Relaxed structures: Pt3PdNi4

The amount of Cu in Pt3PdNi4 was varied, by putting it in place of one Ni atom (site 2 of 4) in cells of 32, 16 and 8 atoms. In each cell the atoms and the lattice relaxed.

Pt3PdNi4 (P4mm), spin-polarized, relaxed in OFR2 (VASP):
{"group": "P4mm", "cell": {"a": 2.691, "c": 14.171}, "sites": [["Ni", "1a", 0, 0, 0.2512], ["Ni", "1a", 0, 0, 0.503], ["Ni", "1a", 0, 0, 0.9998], ["Ni", "1b", 0.5, 0.5, 0.607], ["Pd", "1a", 0, 0, 0.7308], ["Pt", "1b", 0.5, 0.5, 0.1254], ["Pt", "1b", 0.5, 0.5, 0.3773], ["Pt", "1b", 0.5, 0.5, 0.8762]]}

Pt3PdNi4 (P4mm), spin-polarized, relaxed in HSE06 (our DFT code) (doubtful):
{"group": "P4mm", "cell": {"a": 2.72, "c": 14.575}, "sites": [["Ni", "1a", 0, 0, 0.0001], ["Ni", "1a", 0, 0, 0.2503], ["Ni", "1a", 0, 0, 0.4987], ["Ni", "1b", 0.5, 0.5, 0.6111], ["Pd", "1a", 0, 0, 0.7339], ["Pt", "1b", 0.5, 0.5, 0.1255], ["Pt", "1b", 0.5, 0.5, 0.3754], ["Pt", "1b", 0.5, 0.5, 0.8756]]}

Cu substituting for Ni (site 2 of 4) in Pt3PdNi4 (P4mm), 6.25% Cu, spin-polarized, relaxed in PBEsol (our DFT code):
{"group": "I4mm", "cell": {"a": 5.377, "c": 28.344}, "sites": [["Cu", "2a", 0, 0, 0.1256], ["Ni", "2a", 0, 0, 0.0001], ["Ni", "2a", 0, 0, 0.251], ["Ni", "2a", 0, 0, 0.4995], ["Ni", "2a", 0, 0, 0.6256], ["Ni", "2a", 0, 0, 0.7516], ["Ni", "4b", 0, 0.5, 0.1256], ["Ni", "4b", 0, 0.5, 0.2513], ["Ni", "4b", 0, 0.5, 0.4999], ["Ni", "8c", 0.25, 0.25, 0.3038], ["Pd", "2a", 0, 0, 0.3658], ["Pd", "2a", 0, 0, 0.8659], ["Pd", "4b", 0, 0.5, 0.3658], ["Pt", "8c", 0.2493, 0.2493, 0.5623], ["Pt", "8c", 0.2493, 0.2493, 0.6889], ["Pt", "8c", 0.2499, 0.2499, 0.9378]]}

Cu substituting for Ni (site 2 of 4) in Pt3PdNi4 (P4mm), 12.5% Cu, spin-polarized, relaxed in PBEsol (our DFT code):
16
Lattice="-2.688 2.688 0 -2.688 -2.688 0 2.688 0 14.2006" pbc="T T T"
Pt -1.344 -1.344 1.759
Pt -1.344 1.344 1.759
Ni -2.688 0 3.565
Cu 0 0 3.566
Pt -1.344 -1.344 5.375
Pt -1.344 1.344 5.375
Ni -2.688 0 7.146
Ni 0 0 7.143
Ni -1.344 -1.344 8.63
Ni -1.344 1.344 8.63
Pd -2.688 0 10.391
Pd 0 0 10.386
Pt -1.344 -1.344 12.435
Pt -1.344 1.344 12.435
Ni -2.688 0 14.187
Ni 0 0 14.19

Cu substituting for Ni (site 2 of 4) in Pt3PdNi4 (P4mm), 25% Cu, spin-polarized, relaxed in PBEsol (our DFT code):
8
Lattice="2.6997 0 0 0 2.6997 0 0 0 14.1441" pbc="T T T"
Pt 1.35 1.35 1.729
Cu 0 0 3.553
Pt 1.35 1.35 5.378
Ni 0 0 7.127
Ni 1.35 1.35 8.598
Pd 0 0 10.345
Pt 1.35 1.35 12.382
Ni 0 0 14.121

Cu substituting for Ni (site 2 of 4) in Pt3PdNi4 (P4mm), 25% Cu, spin-polarized, relaxed in OFR2 (VASP):
8
Lattice="2.7103 0 0 0 2.7103 0 0 0 14.093" pbc="T T T"
Pt 1.355 1.355 1.723
Cu 0 0 3.544
Pt 1.355 1.355 5.362
Ni 0 0 7.11
Ni 1.355 1.355 8.557
Pd 0 0 10.295
Pt 1.355 1.355 12.341
Ni 0 0 14.072

Cu substituting for Ni (site 2 of 4) in Pt3PdNi4 (P4mm), 25% Cu, spin-polarized, relaxed in HSE06 (our DFT code):
8
Lattice="2.7137 0 0 0 2.7137 0 0 0 14.6667" pbc="T T T"
Pt 1.357 1.357 1.81
Cu 0 0 3.665
Pt 1.357 1.357 5.524
Ni 0 0 7.313
Ni 1.357 1.357 8.98
Pd 0 0 10.774
Pt 1.357 1.357 12.841
Ni 0 0 14.664

Cu substituting for Ni (site 2 of 4) in Pt3PdNi4 (P4mm), 25% Cu, spin-polarized, relaxed in LDA (SIESTA):
8
Lattice="2.6722 0 0 0 2.6722 0 0 0 14.0073" pbc="T T T"
Pt 1.336 1.336 1.713
Cu 0 0 3.521
Pt 1.336 1.336 5.33
Ni 0 0 7.066
Ni 1.336 1.336 8.515
Pd 0 0 10.24
Pt 1.336 1.336 12.254
Ni 0 0 13.983
